Relaxed point defects in Mg6TiO8 (Fm-3m)

Each is one defect in a periodic cell, named by the atoms that it adds and removes. Nearby atoms may have rearranged, and its site needn't be the most stable one. Unless it was free, the lattice is the bulk crystal's, which may come from another functional.

O in place of one Mg atom (Mg35O49Ti6, charge -1, atomic moments summing to 0.9 μB), loosely relaxed in r2SCAN:
90
Lattice="8.4272 4.2136 -4.2136 4.2136 -8.4272 -4.2136 -4.2136 -4.2136 -8.4272" pbc="T T T"
Mg 6.105 -8.362 -14.798
O 6.146 -6.322 -14.76
Mg 4.183 -10.544 -14.727
O 8.816 -7.652 -14.72
O 6.142 -8.415 -12.654
Mg 6.392 -6.345 -12.724
Mg 2.044 -10.478 -12.566
O 2.226 -8.411 -12.633
Ti 4.188 -8.414 -12.611
O 4.176 -6.466 -12.634
Mg 2.089 -6.319 -12.626
O 6.467 -4.219 -12.643
O 4.217 -1.927 -12.624
O 8.433 -6.136 -12.49
O 4.246 -8.385 -10.682
O -0.016 -4.21 -10.677
Mg 6.337 -8.392 -10.552
O 8.425 -4.174 -10.644
Mg 10.481 -4.209 -10.557
Mg 4.226 -2.266 -10.599
O 2.066 -2.147 -10.551
O 2.34 -10.471 -10.543
Mg -2.038 -8.492 -10.54
Mg 2.05 -8.468 -10.534
Mg -0.005 -6.286 -10.484
O 2.105 -6.303 -10.53
Mg 4.217 -6.316 -10.547
O 6.324 -6.314 -10.524
Mg 8.435 -6.267 -10.493
Mg 2.079 -4.226 -10.525
Mg 6.361 -4.228 -10.548
O 6.304 -2.079 -10.542
O 0 -8.29 -10.356
O 4.214 -4.247 -10.398
O 3.816 -0.332 -10.41
Mg 2.056 -10.535 -8.51
Ti 0.004 -8.485 -8.494
Mg 2.112 -2.082 -8.459
Mg 6.312 -2.079 -8.458
O 6.486 0.019 -8.451
O 1.967 -8.42 -8.425
O 8.425 -6.458 -8.416
O -0.008 -6.434 -8.387
Mg -2.093 -6.324 -8.424
Mg 2.074 -6.328 -8.433
Mg 6.321 -6.312 -8.434
O 4.211 -6.171 -8.432
O -2.28 -4.199 -8.402
O 2.26 -4.206 -8.43
Ti 4.212 -4.215 -8.433
O 6.166 -4.205 -8.434
O 10.697 -4.195 -8.408
O 4.211 -2.269 -8.444
O 0.014 -1.94 -8.441
O 8.41 -1.937 -8.433
O 4.218 -4.207 -6.48
O 8.404 0.02 -6.464
Mg 4.209 -6.311 -6.383
Mg -1.919 -4.127 -6.365
Mg 0.023 -6.334 -6.319
O 2.128 -6.32 -6.328
O 6.308 -6.327 -6.335
Mg 2.125 -4.218 -6.316
Mg 6.306 -4.21 -6.317
Mg 0.078 -2.056 -6.299
O 2.137 -2.087 -6.325
Mg 4.213 -2.097 -6.33
O 6.293 -2.084 -6.33
Mg 8.373 -2.07 -6.303
Mg 6.306 0.032 -6.338
O 6.332 2.12 -6.299
Mg 8.432 2.082 -6.316
O 4.212 -8.449 -6.189
O 0.079 -4.207 -6.163
O 8.343 -4.222 -6.174
O 4.215 0.012 -6.172
O 4.215 -6.483 -4.38
Ti 4.206 -8.349 -4.334
Ti 0.026 -4.207 -4.193
O 1.989 -4.205 -4.202
O 0.045 -2.254 -4.191
Mg 2.128 -2.106 -4.19
O 4.214 -1.939 -4.215
O 2.259 0.011 -4.213
Ti 4.217 0.009 -4.222
O 6.168 0.005 -4.214
Mg 6.331 2.115 -4.204
Mg 2.171 -6.281 -4.15
O 2.104 -2.082 -2.096
Mg 2.128 0.007 -2.107

O in place of one Mg atom (Mg35O49Ti6, charge -3, atomic moments summing to 0.9 μB), loosely relaxed in r2SCAN:
90
Lattice="8.4272 4.2136 -4.2136 4.2136 -8.4272 -4.2136 -4.2136 -4.2136 -8.4272" pbc="T T T"
Ti 8.425 -8.258 -16.684
Mg 4.213 -10.526 -14.732
Mg 6.474 -8.309 -14.69
O 6.087 -6.269 -14.697
Mg 6.343 -4.251 -14.72
Mg 6.372 -6.31 -12.696
O 4.22 -1.974 -12.67
O 2.24 -8.422 -12.621
Ti 4.215 -8.434 -12.644
O 6.191 -8.41 -12.634
O 4.17 -6.473 -12.615
Mg 2.092 -6.336 -12.62
O 6.469 -4.21 -12.622
Mg 1.93 -10.471 -12.503
O 8.438 -6.132 -12.485
O 0.031 -11.153 -11.147
O 4.265 -8.398 -10.686
O -0.013 -4.219 -10.678
Mg 4.231 -2.301 -10.663
O 8.446 -4.184 -10.64
O 2.356 -10.472 -10.472
Mg 2.067 -8.475 -10.516
Mg 6.343 -8.406 -10.55
Mg -0.025 -6.284 -10.48
O 2.096 -6.307 -10.529
Mg 4.217 -6.331 -10.547
O 6.337 -6.316 -10.521
Mg 8.456 -6.266 -10.497
Mg 2.085 -4.231 -10.53
Mg 6.385 -4.223 -10.538
Mg 10.54 -4.181 -10.488
O 2.066 -2.185 -10.537
O 6.346 -2.165 -10.521
O 4.195 -0.453 -10.538
Mg 6.14 0.131 -10.457
O 4.216 -4.267 -10.404
O -0.002 -8.272 -10.345
Mg 2.095 -10.5 -8.458
Ti 0.003 -8.482 -8.482
O 4.216 -6.19 -8.48
Mg 2.138 -2.091 -8.468
Mg 6.303 -2.085 -8.462
O 1.966 -8.405 -8.419
O 8.443 -6.465 -8.431
O -0.016 -6.426 -8.399
Mg -2.109 -6.274 -8.396
Mg 2.046 -6.322 -8.435
Mg 6.346 -6.317 -8.444
O -2.258 -4.163 -8.379
O 2.259 -4.218 -8.438
Ti 4.216 -4.213 -8.425
O 6.173 -4.224 -8.431
O 10.683 -4.167 -8.375
O 4.217 -2.295 -8.418
O 0.045 -1.939 -8.432
O 8.391 -1.929 -8.423
O 6.454 0.027 -8.408
Mg 4.201 -6.449 -6.512
O 4.218 -4.205 -6.508
O 8.388 0.029 -6.461
O 2.08 -6.306 -6.379
O 6.36 -6.324 -6.395
Mg -0.001 -6.319 -6.323
Mg 6.297 -4.255 -6.304
Mg 2.132 -4.248 -6.299
Mg 0.065 -2.11 -6.319
O 2.141 -2.104 -6.323
Mg 4.217 -2.109 -6.321
O 6.293 -2.11 -6.317
Mg 8.372 -2.103 -6.321
Mg 6.323 0.036 -6.317
O 6.316 2.123 -6.291
O 4.21 -8.457 -6.186
O 8.392 -4.222 -6.153
O 4.221 -0.002 -6.164
O 0.045 -4.208 -6.141
O 4.212 -6.326 -4.663
Ti 0.001 -4.205 -4.208
O 1.977 -4.194 -4.188
O 0.046 -2.248 -4.181
Mg 2.111 -2.103 -4.176
O 4.212 -1.951 -4.215
O 2.266 0.006 -4.225
Ti 4.216 0.008 -4.205
O 6.167 -0.012 -4.209
Mg 6.363 2.163 -4.187
Mg 2.265 -6.25 -4.101
Mg 0.003 -2.067 -2.064
O 2.116 -2.079 -2.091
Mg 2.067 0.026 -2.046

O in place of one Ti atom (Mg36O49Ti5, charge -4), loosely relaxed in r2SCAN:
90
Lattice="8.4272 4.2136 -4.2136 4.2136 -8.4272 -4.2136 -4.2136 -4.2136 -8.4272" pbc="T T T"
O 6.343 -6.315 -14.716
Mg 6.532 -8.435 -14.637
Mg 6.343 -6.324 -12.65
Mg 2.001 -10.678 -12.647
Ti 4.186 -8.451 -12.63
O 2.251 -8.393 -12.593
O 6.174 -8.426 -12.608
O 4.236 -6.467 -12.627
Mg 2.128 -6.31 -12.646
O 8.444 -6.167 -12.63
O 6.496 -4.243 -12.645
O 4.246 -2.236 -12.649
Mg 0.025 -10.645 -10.666
O 4.218 -8.427 -10.659
O 0.045 -4.208 -10.71
O 8.454 -4.215 -10.709
Mg 4.252 -2.013 -10.669
Mg 2.154 -4.187 -10.568
Mg 6.33 -4.199 -10.553
O 2.135 -10.537 -10.539
Mg 2.088 -8.455 -10.549
Mg -0.004 -6.304 -10.524
O 2.122 -6.303 -10.544
Mg 4.228 -6.326 -10.54
O 6.337 -6.322 -10.536
Mg 8.472 -6.301 -10.531
O 2.128 -2.13 -10.502
O 6.357 -2.137 -10.529
O 0.005 -8.403 -10.387
O 4.236 -4.236 -10.382
O 4.26 -0.012 -10.448
O 11.025 -4.218 -8.789
Ti -0.005 -8.431 -8.451
O 1.971 -8.437 -8.497
O 8.402 -6.501 -8.455
O 4.225 -6.161 -8.46
Mg 6.316 -2.079 -8.453
O 8.411 -1.947 -8.461
Mg 6.319 2.059 -8.462
O 0.04 -6.48 -8.438
Mg 6.301 -6.356 -8.411
Mg 2.127 -6.314 -8.441
Mg -2.198 -6.219 -8.439
O -2.004 -4.229 -8.441
O 2.271 -4.214 -8.439
Ti 4.234 -4.215 -8.434
O 6.183 -4.221 -8.426
O 4.227 -2.267 -8.413
Mg 10.665 -2.251 -8.435
Mg 2.134 -2.122 -8.433
O 0.041 -1.95 -8.42
O 6.492 -0.009 -8.413
O 9.775 -4.229 -7.919
Mg 2.291 -8.44 -6.495
O 4.281 -8.44 -6.492
O 4.223 -4.196 -6.482
O 8.457 -0.055 -6.492
O 2.117 -6.309 -6.373
Mg 8.453 -6.282 -6.353
Mg -2.182 -4.231 -6.447
Mg 8.472 -2.177 -6.382
O 6.325 2.079 -6.37
Mg 0.027 -6.325 -6.334
O 6.35 -6.312 -6.34
Mg 2.147 -4.245 -6.293
Mg 6.267 -4.24 -6.269
Mg -0.006 -2.146 -6.34
O 2.123 -2.112 -6.33
Mg 4.227 -2.098 -6.321
O 6.326 -2.115 -6.322
Mg 2.123 -0.006 -6.327
Mg 6.376 0.012 -6.311
Mg 4.226 -6.461 -6.198
O 0.047 -4.224 -6.182
O 4.238 -0.01 -6.194
O 8.299 -4.219 -6.082
O 0.003 -2.278 -4.256
O 2.284 -0.018 -4.26
O 4.24 -6.213 -4.221
Ti 0.019 -4.224 -4.223
O 1.968 -4.196 -4.218
Mg 2.088 -2.091 -4.199
O 4.226 -1.967 -4.224
Ti 4.231 0.014 -4.211
O 6.182 -0.019 -4.231
Mg 6.472 2.242 -4.227
Mg 2.119 -4.224 -2.125
O 2.143 -2.126 -2.13
Mg 0.023 -2 -1.996
Mg 2.029 -0.006 -2.001

O in place of one Ti atom (Mg36O49Ti5, charge -1, atomic moments summing to 0.8 μB), loosely relaxed in r2SCAN:
90
Lattice="8.4272 4.2136 -4.2136 4.2136 -8.4272 -4.2136 -4.2136 -4.2136 -8.4272" pbc="T T T"
O 6.318 -6.318 -14.75
Mg 6.414 -8.423 -14.72
Ti 4.209 -8.438 -12.651
Mg 6.321 -6.328 -12.651
Ti 8.41 -4.22 -12.661
Mg 2.037 -10.59 -12.636
O 2.265 -8.414 -12.649
O 6.175 -8.428 -12.627
O 4.217 -6.468 -12.644
O 8.416 -6.169 -12.641
O 6.463 -4.215 -12.642
O 4.211 -2.197 -12.598
O 4.21 -8.427 -10.687
O 0.005 -4.213 -10.681
O 8.428 -4.215 -10.688
Mg 0.007 -10.601 -10.607
Mg 6.255 0.001 -10.588
O 2.116 -10.526 -10.528
Mg 2.092 -8.44 -10.548
Mg 6.31 -8.43 -10.538
Mg -0.012 -6.312 -10.522
O 2.105 -6.321 -10.537
Mg 4.213 -6.327 -10.54
O 6.318 -6.321 -10.533
Mg 8.422 -6.318 -10.538
Mg 2.115 -4.212 -10.536
Mg 6.312 -4.204 -10.545
O 2.106 -2.107 -10.539
O 6.334 -2.119 -10.522
Mg 4.226 -2.037 -10.535
O 4.226 -0.001 -10.492
O -0.013 -8.41 -10.387
O 4.211 -4.219 -10.381
O 1.947 -8.431 -8.451
O 0.003 -6.468 -8.425
O 8.429 -6.474 -8.432
Mg -2.132 -6.254 -8.411
Mg 2.112 -6.328 -8.426
Mg 6.309 -6.324 -8.417
O 4.212 -6.169 -8.429
O -2.097 -4.206 -8.417
O 2.254 -4.216 -8.428
Ti 4.217 -4.218 -8.433
O 6.175 -4.215 -8.429
O 10.576 -4.215 -8.435
O 4.208 -2.261 -8.414
Mg 2.109 -2.108 -8.426
Mg 6.317 -2.107 -8.436
O 0.007 -1.953 -8.432
O 8.446 -1.965 -8.428
O 6.473 -0.015 -8.42
Ti 8.419 -0.005 -8.435
Mg 6.301 2.087 -8.446
O 4.209 -4.201 -6.473
O 8.422 -0.01 -6.47
Mg 2.111 -8.432 -6.385
O 4.208 -8.385 -6.405
Mg 0.005 -6.323 -6.319
O 2.108 -6.323 -6.322
O 6.336 -6.306 -6.33
Mg 8.432 -6.315 -6.322
Mg 2.107 -4.213 -6.316
Mg 6.315 -4.216 -6.319
Mg -0.016 -2.117 -6.329
O 2.1 -2.106 -6.316
Mg 4.207 -2.111 -6.318
O 6.319 -2.11 -6.323
Mg 8.443 -2.118 -6.332
Mg 6.316 -0.009 -6.327
Mg 10.522 0.008 -6.316
O 6.297 2.087 -6.338
Mg 8.409 2.115 -6.307
Mg 4.222 -6.32 -6.248
O 0.009 -4.218 -6.166
O 8.444 -4.214 -6.179
O 4.202 -0.007 -6.168
O 7.794 3.697 -4.737
Mg 2.2 -6.286 -4.211
O 4.226 -6.273 -4.217
O 1.957 -4.193 -4.209
O -0.011 -2.26 -4.218
Mg 2.083 -2.099 -4.199
Mg 6.323 -2.106 -4.215
O 4.202 -1.958 -4.209
O 2.25 0.001 -4.213
Ti 4.193 -0.003 -4.203
O 6.16 -0.022 -4.218
Mg 6.333 2.048 -4.219
O 2.09 -2.093 -2.097
Mg 2.077 0.017 -2.031

O in place of one Ti atom (Mg36O49Ti5, charge -3, atomic moments summing to 0.9 μB), loosely relaxed in r2SCAN:
90
Lattice="8.4272 4.2136 -4.2136 4.2136 -8.4272 -4.2136 -4.2136 -4.2136 -8.4272" pbc="T T T"
O 6.341 -6.321 -14.722
Mg 6.504 -8.435 -14.609
O 4.243 -2.176 -12.654
Mg 2.039 -10.666 -12.646
Ti 4.189 -8.451 -12.633
O 2.25 -8.409 -12.609
O 6.172 -8.428 -12.596
O 4.232 -6.468 -12.63
Mg 2.128 -6.31 -12.645
Mg 6.335 -6.32 -12.643
O 8.437 -6.17 -12.627
O 6.486 -4.23 -12.646
O 4.214 -8.432 -10.664
O 0.04 -4.209 -10.706
O 8.458 -4.214 -10.708
Mg 0.025 -10.649 -10.625
Mg 2.088 -8.456 -10.554
Mg 2.146 -4.191 -10.561
Mg 4.248 -2.007 -10.625
O 2.132 -10.541 -10.538
Mg 0.001 -6.306 -10.53
O 2.122 -6.308 -10.547
Mg 4.227 -6.328 -10.539
O 6.336 -6.318 -10.533
Mg 8.466 -6.303 -10.532
Mg 6.33 -4.198 -10.549
O 2.129 -2.124 -10.506
O 6.353 -2.132 -10.529
O 4.241 -0.011 -10.457
O 0 -8.415 -10.396
O 4.233 -4.224 -10.385
O 11.083 -4.219 -8.794
Ti -0.007 -8.436 -8.454
O 1.969 -8.438 -8.504
O 4.221 -6.164 -8.458
Mg 6.314 2.059 -8.463
O 0.031 -6.483 -8.442
O 8.41 -6.493 -8.448
Mg 2.118 -6.312 -8.449
Mg 6.307 -6.346 -8.414
Mg -2.163 -6.225 -8.439
O -2.037 -4.229 -8.44
O 2.272 -4.216 -8.436
Ti 4.236 -4.216 -8.432
O 6.189 -4.219 -8.427
O 4.225 -2.27 -8.406
Mg 2.127 -2.124 -8.422
Mg 6.317 -2.085 -8.446
O 0.033 -1.954 -8.42
O 8.413 -1.952 -8.449
O 6.493 -0.011 -8.414
O 9.848 -4.225 -7.981
Mg 2.275 -8.438 -6.517
O 4.271 -8.438 -6.492
O 4.222 -4.208 -6.476
O 8.454 -0.033 -6.48
O 2.117 -6.318 -6.369
Mg -2.19 -4.23 -6.43
Mg 8.467 -2.159 -6.362
O 6.328 2.09 -6.361
Mg 0.024 -6.326 -6.334
O 6.35 -6.315 -6.337
Mg 8.451 -6.296 -6.34
Mg 2.138 -4.243 -6.3
Mg 6.282 -4.238 -6.284
Mg -0.003 -2.143 -6.334
O 2.124 -2.117 -6.321
Mg 4.23 -2.102 -6.318
O 6.332 -2.114 -6.319
Mg 2.12 -0.007 -6.321
Mg 6.366 0.011 -6.315
Mg 4.232 -6.44 -6.247
O 0.039 -4.227 -6.174
O 4.237 -0.007 -6.187
O 8.337 -4.22 -6.101
Mg 2.207 -6.422 -4.225
O 4.24 -6.269 -4.225
Ti 0.016 -4.225 -4.223
O 1.977 -4.217 -4.216
O 0.008 -2.275 -4.247
Mg 2.1 -2.099 -4.202
O 4.231 -1.965 -4.223
O 2.284 -0.013 -4.249
Ti 4.228 0.014 -4.21
O 6.191 -0.004 -4.229
Mg 6.432 2.206 -4.226
Mg 2.116 -4.224 -2.121
O 2.141 -2.125 -2.129
Mg 0.027 -2.016 -2.045
Mg 2.041 -0.007 -2.018

Mg in place of one O atom (Mg37O47Ti6, charge +2), loosely relaxed in r2SCAN:
90
Lattice="8.4272 4.2136 -4.2136 4.2136 -8.4272 -4.2136 -4.2136 -4.2136 -8.4272" pbc="T T T"
O 6.295 -6.324 -14.751
Mg 8.404 -6.317 -14.755
Mg 6.295 -8.428 -14.746
Mg 2.031 -10.468 -12.644
O 2.239 -8.433 -12.643
Ti 4.186 -8.407 -12.645
O 6.138 -8.437 -12.644
O 4.194 -6.492 -12.646
Mg 6.298 -6.326 -12.644
Mg 10.513 -6.314 -12.636
O 8.402 -6.154 -12.637
O 6.45 -4.214 -12.645
Ti 8.4 -4.239 -12.64
Mg 6.241 -2.178 -12.644
O 4.204 -1.946 -12.647
O 4.192 -8.44 -10.697
O 8.397 -4.205 -10.692
O 4.204 0.003 -10.696
Mg -0.026 -6.365 -10.579
O -0.019 -4.214 -10.557
Mg 2.131 -4.217 -10.583
O 2.075 -10.522 -10.522
Mg 2.082 -8.427 -10.532
Mg 6.294 -8.427 -10.535
O 2.09 -6.332 -10.543
Mg 4.188 -6.327 -10.53
O 6.292 -6.324 -10.535
Mg 8.399 -6.308 -10.522
Mg 6.288 -4.221 -10.54
Mg 10.504 -4.215 -10.539
Mg 8.396 -2.156 -10.489
O 2.09 -2.101 -10.544
Mg 4.19 -2.105 -10.539
O 6.285 -2.123 -10.521
Mg 6.241 0 -10.467
O -0.028 -8.417 -10.375
O 4.177 -4.218 -10.376
O 1.923 -8.417 -8.424
O 8.403 -6.478 -8.419
Mg 2.129 -6.369 -8.426
O -0.023 -6.345 -8.428
Mg 6.291 -6.326 -8.431
O 4.177 -6.166 -8.429
Mg 0.007 -4.216 -8.428
O 2.102 -4.217 -8.427
Ti 4.21 -4.216 -8.427
O 6.119 -4.216 -8.429
O 10.646 -4.214 -8.43
Ti 12.585 -4.213 -8.429
O 4.176 -2.267 -8.427
O -0.019 -2.087 -8.43
Mg 2.131 -2.061 -8.428
Mg 6.287 -2.105 -8.423
Mg 10.503 -2.106 -8.429
O 8.396 -1.952 -8.439
O 6.45 0.001 -8.43
Ti 8.4 -0.005 -8.404
O 4.177 -4.215 -6.477
O 8.402 -0.006 -6.49
Mg 8.399 -6.276 -6.369
O 2.087 -6.331 -6.313
Mg 4.19 -6.325 -6.319
O 6.288 -6.308 -6.336
O -0.023 -4.216 -6.298
Mg 2.129 -4.218 -6.275
Mg 6.291 -4.213 -6.319
Mg -0.027 -2.065 -6.279
O 2.089 -2.101 -6.313
Mg 4.188 -2.114 -6.317
O 6.293 -2.109 -6.32
Mg 8.399 -2.122 -6.336
Mg 6.297 0 -6.318
Mg 10.512 -0.009 -6.33
O 6.295 2.107 -6.321
Mg 8.404 2.111 -6.326
O 4.204 -8.43 -6.163
O 8.402 -4.225 -6.166
O 4.193 0.002 -6.151
O 4.203 -6.48 -4.213
O 1.923 -4.22 -4.227
O -0.027 -2.271 -4.227
Mg 2.082 -2.112 -4.218
Mg 6.294 -2.11 -4.216
O 4.192 -1.947 -4.204
O 2.24 -0.002 -4.211
Ti 4.187 0.002 -4.235
O 6.139 0 -4.207
Mg 6.295 2.102 -4.217
Mg 2.031 -0.001 -2.177
O 2.075 -2.123 -2.123

Mg in place of one O atom (Mg37O47Ti6, charge +4), loosely relaxed in r2SCAN:
90
Lattice="8.4272 4.2136 -4.2136 4.2136 -8.4272 -4.2136 -4.2136 -4.2136 -8.4272" pbc="T T T"
O 6.326 -6.343 -14.771
Mg 6.27 -8.436 -14.697
O 6.471 -4.273 -12.652
Ti 8.426 -4.262 -12.651
Mg 2.023 -10.296 -12.641
O 2.255 -8.374 -12.638
Ti 4.211 -8.375 -12.632
O 6.157 -8.449 -12.641
O 4.225 -6.488 -12.644
Mg 6.325 -6.336 -12.638
O 8.443 -6.159 -12.646
Mg 6.233 -2.348 -12.644
O 4.266 -1.895 -12.642
O 4.202 -8.452 -10.702
O 8.411 -4.191 -10.706
O 4.266 0.001 -10.746
O 2.078 -10.563 -10.564
Mg -0.012 -6.342 -10.561
Mg 2.178 -4.219 -10.584
O 6.294 -2.07 -10.571
Mg -0.005 -10.53 -10.544
Mg 2.109 -8.394 -10.523
O 2.113 -6.312 -10.526
Mg 4.224 -6.323 -10.524
O 6.328 -6.329 -10.542
Mg 8.421 -6.311 -10.518
O -0.065 -4.215 -10.5
Mg 6.32 -4.242 -10.526
O 2.119 -2.096 -10.544
Mg 4.213 -2.116 -10.525
Mg 8.4 -2.129 -10.511
O -0.006 -8.411 -10.377
O 4.221 -4.214 -10.378
Mg 6.233 0.003 -10.293
Mg 6.324 -6.314 -8.451
Mg 2.122 -10.514 -8.404
O 1.943 -8.41 -8.43
O 8.412 -6.487 -8.401
Mg 2.177 -6.368 -8.43
O -0.064 -6.295 -8.428
O 4.219 -6.165 -8.424
Mg 0.195 -4.213 -8.428
O 2.165 -4.216 -8.425
Ti 4.253 -4.213 -8.427
O 6.166 -4.214 -8.427
O 10.601 -4.213 -8.428
Ti 12.396 -4.213 -8.427
O 4.221 -2.262 -8.427
O -0.064 -2.141 -8.426
Mg 2.178 -2.056 -8.421
Mg 6.32 -2.115 -8.399
O 8.411 -1.934 -8.45
O 6.471 0.012 -8.367
Ti 8.425 0.01 -8.378
O 4.219 -4.216 -6.475
O 8.443 0.005 -6.481
Mg 2.057 -8.417 -6.367
O 6.294 -6.358 -6.283
O 2.114 -6.331 -6.309
Mg 4.216 -6.311 -6.33
Mg 8.404 -6.299 -6.342
O -0.064 -4.212 -6.345
Mg 2.177 -4.21 -6.273
Mg 6.324 -4.189 -6.327
Mg -0.012 -2.079 -6.298
O 2.113 -2.114 -6.328
Mg 4.224 -2.117 -6.317
O 6.328 -2.099 -6.311
Mg 8.42 -2.123 -6.33
Mg 2.097 -0.006 -6.327
Mg 6.325 -0.003 -6.305
O 6.327 2.13 -6.298
O 8.412 -4.24 -6.154
O 4.225 0.004 -6.153
O 4.265 -8.425 -6.11
O 2.255 -0.003 -4.266
Ti 4.211 -0.008 -4.266
O 4.265 -6.53 -4.215
Mg 2.057 -6.274 -4.223
O 1.943 -4.21 -4.231
O -0.006 -2.264 -4.23
Mg 2.109 -2.118 -4.246
Mg 6.31 -2.1 -4.207
O 4.202 -1.939 -4.188
O 6.157 0.001 -4.192
Mg 6.27 2.057 -4.205
Mg 2.023 0 -2.344
Mg 2.122 -4.237 -2.126
Mg -0.004 -2.096 -2.11
O 2.078 -2.077 -2.078

Mg in place of one Ti atom (Mg37O48Ti5, charge -1, atomic moments summing to 0.9 μB), loosely relaxed in r2SCAN:
90
Lattice="8.4272 4.2136 -4.2136 4.2136 -8.4272 -4.2136 -4.2136 -4.2136 -8.4272" pbc="T T T"
Mg 6.353 -8.439 -14.79
O 6.318 -6.32 -14.745
Mg 2.079 -10.573 -12.65
O 2.259 -8.423 -12.639
Ti 4.215 -8.436 -12.65
O 6.172 -8.425 -12.639
O 4.217 -6.469 -12.64
Mg 6.329 -6.326 -12.648
O 8.43 -6.176 -12.643
O 6.472 -4.216 -12.644
O 4.211 -2.03 -12.623
O 4.214 -8.426 -10.683
O 0.003 -4.216 -10.688
O 8.424 -4.217 -10.691
Mg 0.003 -10.567 -10.571
Mg 4.215 -2.088 -10.556
O 4.22 -0.02 -10.61
O 2.114 -10.528 -10.531
Mg 2.101 -8.433 -10.54
Mg -0.005 -6.315 -10.529
O 2.108 -6.322 -10.537
Mg 4.214 -6.322 -10.535
O 6.321 -6.324 -10.535
Mg 8.433 -6.316 -10.53
Mg 2.114 -4.211 -10.539
Mg 6.316 -4.212 -10.541
Mg 10.564 -4.209 -10.498
O 2.095 -2.123 -10.52
O 6.334 -2.122 -10.52
O -0.001 -8.426 -10.39
O 4.214 -4.221 -10.382
Ti 0.001 -8.429 -8.429
O 1.955 -8.429 -8.432
O 0.004 -6.476 -8.431
O 8.423 -6.478 -8.43
Mg -2.135 -6.281 -8.42
Mg 2.113 -6.327 -8.426
Mg 6.315 -6.326 -8.425
O 4.215 -6.169 -8.432
O -2.208 -4.21 -8.426
O 2.257 -4.214 -8.428
Ti 4.214 -4.215 -8.429
O 6.172 -4.215 -8.427
O 10.636 -4.219 -8.431
O 4.215 -2.261 -8.422
Mg 2.115 -2.103 -8.432
Mg 6.318 -2.102 -8.431
O 0.006 -1.953 -8.427
O 8.427 -1.954 -8.425
O 6.474 0 -8.425
O 4.216 -4.21 -6.474
O 8.431 -0.001 -6.466
Mg -2.13 -4.221 -6.359
Mg 0.002 -6.321 -6.321
O 2.097 -6.308 -6.336
Mg 4.215 -6.345 -6.298
O 6.334 -6.307 -6.336
Mg 2.115 -4.218 -6.315
Mg 6.317 -4.219 -6.316
Mg -0.004 -2.113 -6.328
O 2.108 -2.106 -6.321
Mg 4.214 -2.107 -6.319
O 6.321 -2.109 -6.319
Mg 8.433 -2.114 -6.327
Mg 2.108 -0.001 -6.321
Mg 6.329 0.003 -6.316
O 6.315 2.099 -6.326
O 4.211 -8.41 -6.246
O 0.008 -4.212 -6.165
O 8.426 -4.213 -6.168
O 4.216 -0.002 -6.173
Mg 4.214 -8.424 -4.218
Mg 2.141 -6.362 -4.223
O 4.219 -6.396 -4.233
Ti 0.001 -4.214 -4.213
O 1.958 -4.213 -4.212
O 0 -2.254 -4.215
Mg -2.105 -2.108 -4.215
Mg 2.101 -2.102 -4.208
Mg 6.322 -2.108 -4.215
O 4.212 -1.961 -4.215
O 2.257 -0.004 -4.218
Ti 4.214 0.005 -4.207
O 6.169 -0.006 -4.217
Mg 6.349 2.144 -4.206
Mg 2.108 -4.214 -2.108
Mg -0.001 -2.073 -2.075
O 2.111 -2.11 -2.112
Mg 2.075 0.009 -2.067
Mg 4.215 2.106 -2.108

Ti in place of one O atom (Mg36O47Ti7, charge +2, atomic moments summing to 1.7 μB), loosely relaxed in r2SCAN:
90
Lattice="8.4272 4.2136 -4.2136 4.2136 -8.4272 -4.2136 -4.2136 -4.2136 -8.4272" pbc="T T T"
O 6.296 -6.324 -14.752
Mg 8.404 -6.318 -14.753
Mg 6.299 -8.424 -14.739
Mg 2.021 -10.46 -12.643
O 2.236 -8.429 -12.642
Ti 4.19 -8.399 -12.642
O 6.151 -8.433 -12.645
O 4.193 -6.487 -12.645
Mg 6.296 -6.324 -12.642
Mg 10.509 -6.318 -12.634
O 8.401 -6.157 -12.639
O 6.442 -4.216 -12.643
Ti 8.399 -4.245 -12.641
Mg 6.233 -2.184 -12.644
O 4.205 -1.947 -12.645
O 4.192 -8.443 -10.697
O 8.4 -4.203 -10.693
O 4.204 0.001 -10.696
Mg -0.027 -6.384 -10.598
O -0.018 -4.214 -10.559
Mg 2.142 -4.217 -10.594
O 2.074 -10.516 -10.517
Mg 2.083 -8.425 -10.532
Mg 6.298 -8.424 -10.536
O 2.089 -6.33 -10.541
Mg 4.194 -6.326 -10.531
O 6.298 -6.324 -10.535
Mg 8.401 -6.312 -10.525
Mg 6.279 -4.223 -10.532
Mg 10.51 -4.218 -10.544
Mg 8.395 -2.175 -10.47
O 2.091 -2.101 -10.544
Mg 4.195 -2.109 -10.535
O 6.288 -2.125 -10.519
Mg 6.232 0 -10.461
O -0.026 -8.415 -10.374
O 4.177 -4.218 -10.384
O 1.931 -8.423 -8.423
O 8.404 -6.481 -8.417
Mg 2.139 -6.38 -8.427
O -0.023 -6.346 -8.428
Mg 6.282 -6.319 -8.434
O 4.177 -6.174 -8.429
Ti -0.109 -4.215 -8.429
O 2.12 -4.216 -8.427
Ti 4.188 -4.217 -8.427
O 6.12 -4.216 -8.428
O 10.656 -4.215 -8.429
Ti 12.582 -4.214 -8.429
O 4.177 -2.26 -8.426
O -0.019 -2.085 -8.429
Mg 6.278 -2.112 -8.421
Mg 10.509 -2.1 -8.427
Mg 2.141 -2.049 -8.427
O 8.399 -1.95 -8.441
O 6.443 -0.001 -8.428
Ti 8.399 -0.003 -8.399
O 4.177 -4.215 -6.47
O 8.401 -0.005 -6.487
Mg 8.4 -6.255 -6.388
O 2.088 -6.33 -6.314
Mg 4.195 -6.322 -6.323
O 6.291 -6.306 -6.338
O -0.024 -4.216 -6.296
Mg 2.139 -4.217 -6.263
Mg 6.281 -4.209 -6.325
O 2.09 -2.103 -6.315
Mg 4.194 -2.114 -6.318
O 6.297 -2.108 -6.32
Mg 8.4 -2.119 -6.333
Mg -0.027 -2.046 -6.26
Mg 6.296 -0.003 -6.321
Mg 10.509 -0.01 -6.325
O 6.297 2.108 -6.32
Mg 8.404 2.109 -6.327
O 4.205 -8.43 -6.163
O 8.403 -4.227 -6.164
O 4.192 0.001 -6.157
O 4.204 -6.48 -4.214
O 1.931 -4.221 -4.22
O -0.026 -2.27 -4.23
Mg 2.083 -2.112 -4.22
Mg 6.298 -2.108 -4.22
O 4.192 -1.948 -4.2
O 2.236 -0.002 -4.215
Ti 4.189 -0.002 -4.246
O 6.15 0.001 -4.21
Mg 6.299 2.095 -4.22
Mg 2.022 -0.001 -2.184
O 2.073 -2.127 -2.128
